Relaxed surfaces of Y6SbO12 (R-3)

Miller indices refer to the conventional cell with roughly a = 9.9 Å, c = 9.4 Å. A slab's termination, or an adsorbate's site, needn't be the most stable one. Unless it was free, the lattice is the bulk crystal's, which may come from another functional.

A (21-31) slab (48 O, 4 Sb and 24 Y atoms, net moment 4 μB), relaxed in r2SCAN:
76
Lattice="6.4512 0 0 2.9788 13.1755 0 0 0 26.542" pbc="T T F"
O 6.34 7.579 7.741
O 3.087 9.321 7.767
O 3.092 5.814 8.013
O 6.269 11.546 7.978
O 0.455 0.131 8.26
O 2.911 1.666 8.276
Y 7.206 9.421 8.439
Y 4.556 0.109 8.656
Y 3.927 3.952 8.806
Y 7.533 6.023 8.815
Y 4.356 7.437 8.771
Y 4.119 11.171 8.813
Sb 1.081 1.874 8.914
O 5.587 2.283 8.971
O 1.577 3.752 9.147
O 5.456 5.541 9.38
O 8.29 11.201 9.419
O 5.288 9.423 9.584
O 1.829 8.012 9.781
O 4.199 0.15 10.737
O 1.147 1.584 10.808
O 4.081 11.562 10.944
O 3.994 3.873 10.955
O 1.397 5.757 11.206
O 3.952 7.261 11.224
Y 5.174 1.989 11.582
Y 5.473 5.575 11.619
Sb 2.049 7.592 11.733
Y 2 3.566 11.845
Y 4.98 9.543 11.795
Y 8.413 11.59 11.774
Y 5.209 13.137 12.065
O 6.565 7.9 12.173
O 2.656 9.426 12.235
O 6.314 3.608 12.503
O 6.386 11.252 12.478
O 3.267 1.829 12.737
O 6.196 0.359 12.861
O 2.241 7.21 13.681
O 5.17 5.74 13.805
O 2.124 3.96 14.039
O 5.03 9.492 14.064
O 8.76 11.318 14.307
O 4.851 12.845 14.369
Y 6.207 7.607 14.477
Y 6.438 4.002 14.697
Y 6.435 11.201 14.747
Y 3.003 9.155 14.768
Sb 9.367 13.152 14.809
Y 2.964 1.994 14.923
Y 3.264 5.58 14.96
O 4.485 0.308 15.318
O 0.589 1.811 15.336
O 4.443 3.696 15.587
O 7.334 9.182 15.598
O 7.29 5.985 15.734
O 4.238 7.419 15.806
O 3.136 12.732 16.761
O 6.128 11.321 16.958
O 3.126 9.543 17.123
O 2.981 2.027 17.163
O 6.86 3.817 17.395
O 2.851 5.285 17.571
Sb 7.356 5.695 17.628
Y 0.904 1.545 17.727
Y 4.51 3.616 17.736
Y 7.296 9.573 17.729
Y 4.081 0.132 17.771
Y 3.881 7.46 17.886
Y 4.21 11.323 18.103
O 5.526 5.903 18.266
O 7.982 7.438 18.282
O 5.345 1.755 18.529
O 5.147 9.198 18.564
O 8.329 11.423 18.775
O 5.076 13.166 18.801

A (0001) slab (48 O, 4 Sb and 24 Y atoms, net moment 3.9 μB), relaxed in r2SCAN:
76
Lattice="9.8004 0 0 4.9002 8.4874 0 0 0 26.6499" pbc="T T F"
O 1.751 0.409 7.77
O 8.571 1.312 7.77
O 4.378 6.766 7.77
O 11.046 4.115 8.071
O 7.841 5.351 8.071
O 10.514 7.508 8.071
Sb 0 0 8.648
Y 9.003 3.48 8.552
Y 12.085 6.056 8.552
Y 8.313 7.438 8.552
Y 6.459 0.956 8.904
Y 2.499 2.416 8.904
Y 5.743 5.115 8.904
O 4.176 0.992 9.191
O 6.853 3.121 9.191
O 3.671 4.375 9.191
O 10.296 1.644 9.74
O 6.076 7.236 9.74
O 13.029 8.095 9.74
O 9.218 4.034 10.734
O 11.498 5.966 10.734
O 8.685 6.974 10.734
O 6.17 1.217 11.102
O 2.869 2.535 11.102
O 5.661 4.735 11.102
Y 4.093 0.657 11.61
Y 7.185 3.216 11.61
Y 3.423 4.614 11.61
Sb 9.8 5.658 11.772
Y 10.6 2.173 11.97
Y 6.382 6.708 11.97
Y 12.419 8.094 11.97
O 2.03 0.296 12.396
O 8.529 1.61 12.396
O 4.141 6.582 12.396
O 10.936 4.378 12.809
O 8.124 5.315 12.809
O 10.342 7.282 12.809
O 4.359 1.206 13.841
O 6.577 3.172 13.841
O 3.765 4.11 13.841
O 10.559 1.906 14.254
O 6.171 6.877 14.254
O 12.671 8.192 14.254
Y 2.282 0.394 14.68
Y 8.319 1.779 14.68
Y 4.1 6.315 14.68
Sb 4.9 2.829 14.878
Y 11.278 3.873 15.04
Y 7.516 5.272 15.04
Y 10.608 7.83 15.04
O 9.039 3.752 15.548
O 11.832 5.952 15.548
O 8.53 7.27 15.548
O 6.015 1.513 15.916
O 3.203 2.521 15.916
O 5.482 4.453 15.916
O 1.671 0.393 16.91
O 8.625 1.251 16.91
O 4.405 6.844 16.91
O 11.03 4.113 17.459
O 7.847 5.366 17.459
O 10.524 7.496 17.459
Y 8.958 3.372 17.745
Y 12.202 6.071 17.745
Y 8.242 7.531 17.745
Sb 0 0 18.002
Y 6.388 1.049 18.098
Y 2.615 2.431 18.098
Y 5.698 5.007 18.098
O 4.187 0.979 18.579
O 6.859 3.136 18.579
O 3.655 4.372 18.579
O 10.322 1.721 18.88
O 6.13 7.175 18.88
O 12.949 8.079 18.88

A (01-12) slab (36 O, 3 Sb and 18 Y atoms, net moment 3 μB), relaxed in r2SCAN:
57
Lattice="6.4512 0 0 0 9.8004 0 0 0 28.4622" pbc="T T F"
O 3.86 3.635 7.706
Y 3.791 5.561 8.574
O 1.607 6.098 8.749
Y 2.941 2.443 9.198
O 0.823 3.163 9.215
O 3.985 7.634 9.177
Y 1.996 8.178 9.882
O 6.343 9.194 10.013
O 1.982 0.652 10.103
O 5.44 5.402 10.061
Sb 0.902 4.914 10.181
O 2.861 4.399 10.357
Y 6.446 1.599 10.63
O 4.325 1.986 10.884
Y 5.205 7.521 11.151
O 1.077 6.587 11.283
O 0.304 3.766 11.72
O 3.216 8.535 11.69
Y 4.445 4.097 12.03
Y 2.961 0.789 12.417
O 4.2 6.18 12.617
O 0.644 1.151 12.705
O 6.249 8.157 13.146
Y 2.236 7.191 13.237
O 3.022 2.845 13.251
Y 0.989 3.429 13.924
O 4.522 0.536 14.088
O 5.312 4.138 14.144
Sb 0 0 14.231
O 1.14 5.663 14.319
O 1.929 9.264 14.374
Y 5.463 6.372 14.539
Y 4.215 2.609 15.226
O 3.429 6.956 15.211
O 0.203 1.643 15.316
O 2.251 3.621 15.845
O 5.807 8.649 15.757
Y 3.49 9.011 16.046
Y 2.006 5.704 16.432
O 6.147 6.035 16.743
O 3.235 1.266 16.772
O 5.374 3.213 17.179
Y 1.246 2.279 17.311
O 2.126 7.815 17.578
Y 0.005 8.201 17.832
O 3.59 5.402 18.105
Sb 5.549 4.886 18.281
O 0.108 0.607 18.449
O 1.012 4.398 18.401
O 4.469 9.148 18.36
Y 4.455 1.622 18.58
O 5.628 6.637 19.247
O 2.467 2.167 19.285
Y 3.51 7.357 19.265
O 4.844 3.702 19.713
Y 2.66 4.24 19.888
O 2.591 6.165 20.756

A (10-10) slab (48 O, 4 Sb and 24 Y atoms, net moment 4 μB), relaxed in r2SCAN:
76
Lattice="9.2962 0 0 0 9.8004 0 0 0 26.3468" pbc="T T F"
O 0.509 1.112 7.496
O 8.262 5.512 7.755
Y 8.877 3.138 7.892
O 6.801 3.592 7.852
O 3.687 5.505 8.031
Y 6.055 5.625 8.467
O 1.071 8.215 8.547
O 5.445 7.678 8.596
Y 3.256 7.637 8.669
Sb 0.088 0.053 9.029
O 3.825 2.046 9.202
O 8.15 1.61 9.413
Y 5.973 2.362 9.52
O 0.617 4.029 9.541
Y 2.917 3.966 9.61
Y 0.076 6.394 9.781
O 2.437 6.157 10.066
O 8.256 8.621 10.059
O 5.109 4.393 10.201
O 7.199 6.01 10.429
O 1.066 0.587 10.597
O 3.697 8.564 10.559
Y 6.01 8.335 10.658
O 5.586 0.735 10.856
Y 3.318 0.867 11.076
Y 0.151 2.655 11.404
O 7.2 3.246 11.427
O 2.422 2.915 11.476
Sb 6.191 4.932 11.817
O 0.569 6.863 11.894
O 5.156 6.605 12.093
Y 2.924 7.195 12.171
Y 9.12 8.951 12.432
O 6.873 8.98 12.656
Y 6.405 1.414 12.81
O 8.711 1.24 12.952
O 2.034 9.186 12.98
O 5.154 3.791 13.065
O 4.143 1.109 13.282
O 0.585 3.66 13.395
O 7.262 5.515 13.367
Y 2.892 3.486 13.537
O 2.423 5.72 13.691
Y 0.176 5.749 13.915
Y 6.372 7.506 14.176
O 4.14 8.095 14.254
O 8.727 7.837 14.453
Sb 3.105 9.769 14.53
O 2.096 1.654 14.92
O 6.874 1.985 14.87
Y 9.145 2.246 14.943
Y 5.978 4.033 15.271
O 3.71 4.165 15.491
O 8.23 4.313 15.75
Y 3.287 6.365 15.688
O 5.599 6.136 15.788
O 2.097 8.69 15.917
O 4.187 0.508 16.145
O 1.04 6.08 16.288
O 6.859 8.544 16.281
Y 9.22 8.306 16.566
Y 6.379 0.934 16.736
O 8.68 0.871 16.806
Y 3.323 2.538 16.827
O 1.146 3.29 16.934
O 5.471 2.854 17.145
Sb 9.208 4.847 17.318
Y 6.04 7.064 17.677
O 8.225 6.486 17.8
O 3.851 7.022 17.751
Y 3.241 9.076 17.879
O 5.609 9.196 18.316
O 2.495 1.309 18.494
Y 0.419 1.762 18.455
O 1.034 9.188 18.592
O 8.787 3.788 18.851
